Relaxed structures: Fm-3m LiF(100) on Pm-3m RbCaF3(100)

5 cells of LiF(100) on 2 of RbCaF3(100), with [031] along [011]; the film is strained by +0.1% and +0.1% in the plane and +0.2% along its normal. The learned potential PET-MAD placed the film on the substrate, for up to three pairs of terminations. DFT then relaxed up to 6 Å on each side of the interface, with the rest of the substrate held and the rest of the film rigid, and the same atoms of each slab alone.

The interface (10 Ca, 75 F, 45 Li and 10 Rb atoms), relaxed in r2SCAN+rVV10:
140
Lattice="4.4376 4.4376 0 -4.4376 4.4376 0 0 0 51.84" pbc="T T F"
F -2.22 2.223 6.768
F 2.217 2.223 6.768
Rb -0.002 4.436 6.987
Rb 4.436 4.436 6.987
F -0.004 2.214 9.004
Ca 2.214 2.217 8.971
F -2.224 4.437 9.008
F 2.213 4.437 9.008
F -0.004 6.652 9.004
Ca 2.214 6.655 8.971
F -2.218 2.222 11.203
F 2.219 2.222 11.203
Rb -0.006 4.434 11.234
Rb 4.432 4.434 11.234
Ca -2.219 2.219 13.418
F 0 2.219 13.418
Ca 2.219 2.219 13.418
F -2.219 4.438 13.418
F 2.219 4.438 13.418
F 0 6.657 13.418
Rb 0 0 15.637
F -2.219 2.219 15.637
F 2.219 2.219 15.637
Rb 0 4.438 15.637
Ca -2.219 2.219 17.856
F 0 2.219 17.856
Ca 2.219 2.219 17.856
F -2.219 4.438 17.856
F 2.219 4.438 17.856
F 0 6.657 17.856
Rb 0 0 20.075
F -2.219 2.219 20.075
F 2.219 2.219 20.075
Rb 0 4.438 20.075
Ca -2.219 2.219 22.294
F 0 2.219 22.294
Ca 2.219 2.219 22.294
F -2.219 4.438 22.294
F 2.219 4.438 22.294
F 0 6.657 22.294
F 2.24 2.346 24.478
Rb -4.426 4.431 24.49
Rb 0.035 4.417 24.465
F 2.143 6.569 24.557
F -1.848 4.451 26.51
Ca 2.188 2.213 26.637
F -0.017 1.809 26.662
F 1.688 4.425 26.842
Ca 2.193 6.671 26.758
F -0.055 7.199 26.809
Li -0.266 7.656 28.841
F 2.282 2.286 28.919
Li 1.399 4.203 28.87
Li 0.419 1.432 29.062
F -0.417 3.202 29.129
F -2.998 4.047 29.111
Li -1.235 4.913 29.118
F 3.157 5.054 29.114
F 0.592 5.907 29.127
Li -2.128 2.339 29.482
F 0.529 1.443 31.083
Li 2.302 2.346 31.07
Li -0.313 3.23 31.131
Li -3.062 4.127 31.125
F 1.416 4.095 31.101
Li 3.186 4.933 31.111
F -1.261 4.999 31.088
Li 0.496 5.87 31.119
F -0.373 7.644 31.098
F -2.136 2.331 31.234
Li 0.522 1.443 33.108
Li -2.139 2.325 33.135
F 2.295 2.324 33.099
F -0.355 3.22 33.113
F -3.034 4.112 33.112
Li 1.417 4.102 33.108
Li -1.259 4.992 33.108
F 3.192 4.98 33.113
F 0.512 5.871 33.113
Li -0.368 7.645 33.106
F 0.522 1.438 35.1
F -2.14 2.326 35.1
Li 2.297 2.326 35.1
Li -0.365 3.213 35.1
Li -3.028 4.101 35.1
F 1.41 4.101 35.1
F -1.253 4.988 35.1
Li 3.185 4.988 35.1
Li 0.522 5.876 35.1
F -0.366 7.651 35.1
Li 0.522 1.438 37.087
Li -2.14 2.326 37.087
F 2.297 2.326 37.087
F -0.365 3.213 37.087
F -3.028 4.101 37.087
Li 1.41 4.101 37.087
Li -1.253 4.988 37.087
F 3.185 4.988 37.087
F 0.522 5.876 37.087
Li -0.366 7.651 37.087
F 0.522 1.438 39.074
F -2.14 2.326 39.074
Li 2.297 2.326 39.074
Li -0.365 3.213 39.074
Li -3.028 4.101 39.074
F 1.41 4.101 39.074
F -1.253 4.988 39.074
Li 3.185 4.988 39.074
Li 0.522 5.876 39.074
F -0.366 7.651 39.074
Li 0.522 1.438 41.061
Li -2.14 2.326 41.061
F 2.297 2.326 41.061
F -0.365 3.213 41.061
F -3.028 4.101 41.061
Li 1.41 4.101 41.061
Li -1.253 4.988 41.061
F 3.185 4.988 41.061
F 0.522 5.876 41.061
Li -0.366 7.651 41.061
F 0.524 1.438 43.049
F -2.138 2.326 43.049
F 1.412 4.101 43.049
F -1.251 4.988 43.049
F -0.363 7.651 43.049
Li 2.301 2.328 43.06
Li -0.361 3.215 43.06
Li -3.024 4.103 43.06
Li 3.189 4.99 43.06
Li 0.526 5.878 43.06
Li 0.524 1.438 44.993
Li -2.139 2.325 44.993
Li 1.411 4.1 44.993
Li -1.252 4.988 44.993
Li -0.364 7.651 44.993
F 2.301 2.326 45.075
F -0.361 3.214 45.075
F -3.024 4.101 45.075
F 3.189 4.989 45.075
F 0.526 5.876 45.075

The strained slab of Fm-3m LiF(100) alone (45 F and 45 Li atoms), relaxed in r2SCAN+rVV10:
90
Lattice="4.4376 4.4376 0 -4.4376 4.4376 0 0 0 30.24" pbc="T T F"
F 2.296 2.32 7.148
F -0.366 3.207 7.147
F -3.029 4.095 7.147
F 3.183 4.982 7.146
F 0.521 5.87 7.147
Li 0.52 1.431 7.206
Li -2.142 2.319 7.207
Li 1.407 4.096 7.206
Li -1.255 4.981 7.207
Li -0.367 7.644 7.206
Li 2.293 2.32 9.143
Li -0.368 3.207 9.147
Li -3.031 4.095 9.148
Li 3.181 4.982 9.147
Li 0.519 5.87 9.147
F 0.52 1.432 9.159
F -2.142 2.32 9.159
F 1.408 4.095 9.159
F -1.254 4.982 9.158
F -0.367 7.645 9.158
Li 0.518 1.432 11.146
Li -2.145 2.32 11.146
F 2.294 2.32 11.146
F -0.368 3.208 11.146
F -3.031 4.096 11.146
Li 1.405 4.095 11.146
Li -1.257 4.983 11.146
F 3.182 4.983 11.146
F 0.519 5.871 11.146
Li -0.371 7.646 11.146
F 0.518 1.433 13.136
F -2.145 2.321 13.136
Li 2.293 2.321 13.136
Li -0.37 3.208 13.136
Li -3.032 4.096 13.136
F 1.405 4.096 13.136
F -1.257 4.984 13.136
Li 3.18 4.984 13.136
Li 0.518 5.871 13.136
F -0.37 7.646 13.136
Li 0.518 1.433 15.123
Li -2.145 2.321 15.123
F 2.293 2.321 15.123
F -0.37 3.208 15.123
F -3.032 4.096 15.123
Li 1.405 4.096 15.123
Li -1.257 4.984 15.123
F 3.18 4.984 15.123
F 0.518 5.871 15.123
Li -0.37 7.646 15.123
F 0.518 1.433 17.11
F -2.145 2.321 17.11
Li 2.293 2.321 17.11
Li -0.37 3.208 17.11
Li -3.032 4.096 17.11
F 1.405 4.096 17.11
F -1.257 4.984 17.11
Li 3.18 4.984 17.11
Li 0.518 5.871 17.11
F -0.37 7.646 17.11
Li 0.518 1.433 19.097
Li -2.145 2.321 19.097
F 2.293 2.321 19.097
F -0.37 3.208 19.097
F -3.032 4.096 19.097
Li 1.405 4.096 19.097
Li -1.257 4.984 19.097
F 3.18 4.984 19.097
F 0.518 5.871 19.097
Li -0.37 7.646 19.097
F 0.52 1.433 21.085
F -2.142 2.321 21.085
Li 2.297 2.323 21.096
Li -0.365 3.21 21.096
Li -3.028 4.098 21.096
F 1.408 4.096 21.085
F -1.255 4.984 21.085
Li 3.185 4.986 21.096
Li 0.522 5.873 21.096
F -0.367 7.646 21.085
Li 0.519 1.433 23.029
Li -2.143 2.321 23.029
Li 1.407 4.096 23.029
Li -1.256 4.983 23.029
Li -0.368 7.646 23.029
F 2.297 2.321 23.111
F -0.366 3.209 23.111
F -3.028 4.096 23.111
F 3.184 4.984 23.111
F 0.522 5.872 23.111

The interface (10 Ca, 75 F, 45 Li and 10 Rb atoms), relaxed in r2SCAN+rVV10:
140
Lattice="4.4376 4.4376 0 -4.4376 4.4376 0 0 0 51.84" pbc="T T F"
F -0.003 2.216 6.806
Ca 2.216 2.218 6.811
F -2.227 4.437 6.801
F 2.211 4.437 6.801
F -0.003 6.654 6.806
Ca 2.216 6.655 6.811
Rb -0.003 4.438 8.948
Rb 4.434 4.438 8.948
F -2.218 2.219 8.969
F -2.218 6.656 8.969
Ca -2.219 2.219 11.191
F 0 2.219 11.191
Ca 2.219 2.219 11.191
F -2.219 4.438 11.191
F 2.219 4.438 11.191
F 0 6.657 11.191
Rb 0 0 13.41
F -2.219 2.219 13.41
F 2.219 2.219 13.41
Rb 0 4.438 13.41
Ca -2.219 2.219 15.629
F 0 2.219 15.629
Ca 2.219 2.219 15.629
F -2.219 4.438 15.629
F 2.219 4.438 15.629
F 0 6.657 15.629
Rb 0 0 17.848
F -2.219 2.219 17.848
F 2.219 2.219 17.848
Rb 0 4.438 17.848
Ca -2.219 2.219 20.067
F 0 2.219 20.067
Ca 2.219 2.219 20.067
F -2.219 4.438 20.067
F 2.219 4.438 20.067
F 0 6.657 20.067
Rb 0.004 0.023 22.229
Rb 0.01 4.404 22.217
F 2.072 2.186 22.285
F -2.083 2.256 22.285
F -0.003 6.609 24.177
F 2.253 4.435 24.394
F -2.255 4.435 24.539
Ca 2.189 6.648 24.507
Ca -2.195 6.661 24.507
F -0.002 2.24 24.65
Rb 4.429 4.431 26.415
Rb -0.007 4.459 26.411
F 1.771 6.543 26.697
F -1.778 6.773 26.698
Li 1.452 6.32 28.665
Li -1.462 7.01 28.667
F 2.215 4.447 28.942
F -0.458 5.302 28.989
F 0.45 8.031 28.989
F 1.261 1.75 29.092
F -1.271 2.709 29.09
Li -2.222 4.448 29.208
Li -0.487 0.914 29.267
Li 0.478 3.546 29.266
Li -0.423 5.397 31.029
Li 0.413 7.936 31.027
F -0.458 0.888 31.106
Li 1.358 1.787 31.104
Li -1.369 2.672 31.103
F 0.448 3.571 31.107
F -2.224 4.448 31.085
Li 2.213 4.449 31.069
F 1.336 6.22 31.073
F -1.346 7.114 31.073
Li -0.447 0.888 33.079
F 1.325 1.785 33.075
F -1.336 2.674 33.076
Li 0.437 3.571 33.078
Li -2.225 4.449 33.072
F 2.213 4.448 33.078
F -0.451 5.341 33.07
Li 1.322 6.222 33.065
Li -1.333 7.114 33.065
F 0.44 7.995 33.069
F -0.45 0.898 35.062
Li 1.325 1.786 35.062
Li -1.337 2.674 35.062
F 0.438 3.561 35.062
F -2.225 4.449 35.062
Li 2.213 4.449 35.062
Li -0.45 5.336 35.062
F 1.325 6.224 35.062
F -1.337 7.111 35.062
Li 0.438 7.999 35.062
Li -0.45 0.898 37.048
F 1.325 1.786 37.048
F -1.337 2.674 37.048
Li 0.438 3.561 37.048
Li -2.225 4.449 37.048
F 2.213 4.449 37.048
F -0.45 5.336 37.048
Li 1.325 6.224 37.048
Li -1.337 7.111 37.048
F 0.438 7.999 37.048
F -0.45 0.898 39.035
Li 1.325 1.786 39.035
Li -1.337 2.674 39.035
F 0.438 3.561 39.035
F -2.225 4.449 39.035
Li 2.213 4.449 39.035
Li -0.45 5.336 39.035
F 1.325 6.224 39.035
F -1.337 7.111 39.035
Li 0.438 7.999 39.035
Li -0.45 0.898 41.022
F 1.325 1.786 41.022
F -1.337 2.674 41.022
Li 0.438 3.561 41.022
Li -2.225 4.449 41.022
F 2.213 4.449 41.022
F -0.45 5.336 41.022
Li 1.325 6.224 41.022
Li -1.337 7.111 41.022
F 0.438 7.999 41.022
F -0.447 0.898 43.011
Li 1.33 1.788 43.022
Li -1.333 2.675 43.022
F 0.44 3.561 43.011
F -2.222 4.449 43.011
Li 2.217 4.45 43.022
Li -0.445 5.338 43.022
F 1.328 6.223 43.011
F -1.335 7.111 43.011
Li 0.442 8.001 43.022
Li -0.448 0.898 44.955
F 1.33 1.786 45.036
F -1.333 2.674 45.036
Li 0.439 3.561 44.955
Li -2.223 4.448 44.955
F 2.217 4.449 45.036
F -0.445 5.337 45.036
Li 1.327 6.223 44.955
Li -1.336 7.111 44.955
F 0.442 7.999 45.036
